Relaxed surfaces of Re2B3 (P63/mmc)

Miller indices refer to the conventional cell with roughly a = 2.9 Å, c = 13.3 Å. A slab's termination, or an adsorbate's site, needn't be the most stable one. Unless it was free, the lattice is the bulk crystal's, which may come from another functional.

A (10-10) slab with O added as an adsorbate (36 B, 1 O and 24 Re atoms), relaxed in RPBE with the first 30 atoms held:
61
Lattice="5.8403 0 0 0 13.3963 0 0 0 20.4208" pbc="T T F"
B 1.46 0.288 6.102
B 4.38 0.288 6.102
B 1.46 6.41 6.102
B 4.38 6.41 6.102
B 1.46 3.349 6.25
B 4.38 3.349 6.25
Re 1.46 8.57 6.182
Re 4.38 8.57 6.182
Re 1.46 11.525 6.182
Re 4.38 11.525 6.182
Re 0 1.869 6.819
Re 2.92 1.869 6.819
Re 0 4.829 6.819
Re 2.92 4.829 6.819
B 0 7.067 6.806
B 2.92 7.067 6.806
B 0 10.047 6.842
B 2.92 10.047 6.842
B 0 13.028 6.806
B 2.92 13.028 6.806
B 0 0.349 8.53
B 2.92 0.349 8.53
B 0 3.349 8.501
B 2.92 3.349 8.501
B 0 6.349 8.53
B 2.92 6.349 8.53
Re 0 8.567 8.576
Re 2.92 8.567 8.576
Re 0 11.528 8.576
Re 2.92 11.528 8.576
Re 1.459 1.87 9.348
Re 4.381 1.87 9.348
Re 1.461 4.824 9.346
Re 4.379 4.824 9.346
B 1.459 7.044 9.391
B 4.381 7.044 9.391
B 1.458 10.05 9.418
B 4.383 10.05 9.418
B 1.455 13.047 9.394
B 4.385 13.047 9.394
B 1.442 0.38 11.054
B 4.398 0.38 11.054
B 1.446 3.326 11.07
B 4.394 3.326 11.07
B 1.458 6.326 11.111
B 4.382 6.326 11.111
Re 1.46 8.559 11.101
Re 4.38 8.559 11.101
Re 1.468 11.534 11.114
Re 4.372 11.534 11.114
B 0 10.053 11.648
B 2.92 10.051 11.638
Re 0 4.821 11.733
Re 2.92 4.811 11.732
Re 0 1.877 11.846
Re 2.92 1.867 11.755
B 0 6.98 11.825
B 2.92 6.971 11.819
B 2.92 13.127 11.798
B 0 13.066 12.075
O 0 0.432 13.255

A (10-10) slab with O added as an adsorbate (36 B, 1 O and 24 Re atoms), relaxed in RPBE with the first 30 atoms held:
61
Lattice="5.8403 0 0 0 13.3963 0 0 0 20.4208" pbc="T T F"
B 1.46 0.288 6.102
B 4.38 0.288 6.102
B 1.46 6.41 6.102
B 4.38 6.41 6.102
B 1.46 3.349 6.25
B 4.38 3.349 6.25
Re 1.46 8.57 6.182
Re 4.38 8.57 6.182
Re 1.46 11.525 6.182
Re 4.38 11.525 6.182
Re 0 1.869 6.819
Re 2.92 1.869 6.819
Re 0 4.829 6.819
Re 2.92 4.829 6.819
B 0 7.067 6.806
B 2.92 7.067 6.806
B 0 10.047 6.842
B 2.92 10.047 6.842
B 0 13.028 6.806
B 2.92 13.028 6.806
B 0 0.349 8.53
B 2.92 0.349 8.53
B 0 3.349 8.501
B 2.92 3.349 8.501
B 0 6.349 8.53
B 2.92 6.349 8.53
Re 0 8.567 8.576
Re 2.92 8.567 8.576
Re 0 11.528 8.576
Re 2.92 11.528 8.576
Re 1.454 1.868 9.343
Re 4.386 1.868 9.343
Re 1.454 4.83 9.343
Re 4.386 4.83 9.343
B 1.458 7.044 9.389
B 4.382 7.044 9.389
B 1.459 10.047 9.418
B 4.382 10.047 9.418
B 1.458 13.05 9.389
B 4.382 13.05 9.389
B 1.469 3.349 10.979
B 4.372 3.349 10.979
B 1.456 0.395 11.116
B 4.384 0.395 11.116
B 1.456 6.303 11.116
B 4.384 6.303 11.116
Re 1.467 8.557 11.109
Re 4.374 8.557 11.109
Re 1.467 11.538 11.109
Re 4.374 11.538 11.109
B 0 10.047 11.637
Re 2.92 1.902 11.738
Re 2.92 4.796 11.738
B 2.92 10.047 11.699
B 0 6.99 11.759
B 2.92 6.958 11.816
B 0 13.105 11.759
B 2.92 13.136 11.816
Re 0 1.927 11.861
Re 0 4.771 11.861
O 0 3.349 13.218

A (10-10) slab with O added as an adsorbate (36 B, 1 O and 24 Re atoms), relaxed in RPBE with the first 30 atoms held:
61
Lattice="5.8403 0 0 0 13.3963 0 0 0 20.4208" pbc="T T F"
B 1.46 0.288 6.102
B 4.38 0.288 6.102
B 1.46 6.41 6.102
B 4.38 6.41 6.102
B 1.46 3.349 6.25
B 4.38 3.349 6.25
Re 1.46 8.57 6.182
Re 4.38 8.57 6.182
Re 1.46 11.525 6.182
Re 4.38 11.525 6.182
Re 0 1.869 6.819
Re 2.92 1.869 6.819
Re 0 4.829 6.819
Re 2.92 4.829 6.819
B 0 7.067 6.806
B 2.92 7.067 6.806
B 0 10.047 6.842
B 2.92 10.047 6.842
B 0 13.028 6.806
B 2.92 13.028 6.806
B 0 0.349 8.53
B 2.92 0.349 8.53
B 0 3.349 8.501
B 2.92 3.349 8.501
B 0 6.349 8.53
B 2.92 6.349 8.53
Re 0 8.567 8.576
Re 2.92 8.567 8.576
Re 0 11.528 8.576
Re 2.92 11.528 8.576
Re 1.46 4.824 9.333
Re 4.38 4.824 9.333
Re 1.455 1.877 9.353
Re 4.385 1.877 9.353
B 1.459 7.043 9.381
B 4.381 7.043 9.381
B 1.46 10.049 9.413
B 4.381 10.049 9.413
B 1.462 13.052 9.387
B 4.379 13.052 9.387
B 1.464 0.367 11.1
B 4.376 0.367 11.1
B 1.424 3.375 11.062
B 4.417 3.375 11.062
B 1.474 6.305 11.111
B 4.367 6.305 11.111
Re 1.469 8.562 11.101
Re 4.371 8.562 11.101
Re 1.463 11.528 11.103
Re 4.377 11.528 11.103
Re 2.92 1.893 11.724
Re 2.92 4.809 11.749
B 0 7.05 11.666
B 0 10.053 11.651
B 2.92 10.052 11.708
Re 0 1.826 11.771
B 2.92 6.981 11.835
B 0 13.107 11.808
B 2.92 13.114 11.821
Re 0 4.819 12.035
O 0 4.581 13.746

A (10-10) slab (36 B and 24 Re atoms), relaxed in RPBE with the first 30 atoms held:
60
Lattice="5.8403 0 0 0 13.3963 0 0 0 20.4208" pbc="T T F"
B 1.46 0.288 6.102
B 4.38 0.288 6.102
B 1.46 6.41 6.102
B 4.38 6.41 6.102
B 1.46 3.349 6.25
B 4.38 3.349 6.25
Re 1.46 8.57 6.182
Re 4.38 8.57 6.182
Re 1.46 11.525 6.182
Re 4.38 11.525 6.182
Re 0 1.869 6.819
Re 2.92 1.869 6.819
Re 0 4.829 6.819
Re 2.92 4.829 6.819
B 0 7.067 6.806
B 2.92 7.067 6.806
B 0 10.047 6.842
B 2.92 10.047 6.842
B 0 13.028 6.806
B 2.92 13.028 6.806
B 0 0.349 8.53
B 2.92 0.349 8.53
B 0 3.349 8.501
B 2.92 3.349 8.501
B 0 6.349 8.53
B 2.92 6.349 8.53
Re 0 8.567 8.576
Re 2.92 8.567 8.576
Re 0 11.528 8.576
Re 2.92 11.528 8.576
Re 1.46 1.87 9.346
Re 4.381 1.87 9.346
Re 1.46 4.827 9.347
Re 4.38 4.827 9.347
B 1.46 7.045 9.392
B 4.38 7.045 9.392
B 1.46 10.047 9.417
B 4.38 10.047 9.417
B 1.46 13.049 9.391
B 4.38 13.049 9.391
B 1.46 0.366 11.113
B 4.38 0.366 11.113
B 1.46 3.348 11.075
B 4.381 3.348 11.075
B 1.46 6.329 11.112
B 4.38 6.329 11.112
Re 1.46 8.566 11.105
Re 4.38 8.566 11.105
Re 1.46 11.527 11.105
Re 4.38 11.527 11.105
Re 0 1.87 11.742
Re 2.92 1.87 11.742
Re 0 4.825 11.742
Re 2.92 4.825 11.741
B 0 10.047 11.666
B 2.92 10.046 11.666
B 0 6.983 11.82
B 2.92 6.982 11.821
B 0 13.109 11.821
B 2.92 13.11 11.821
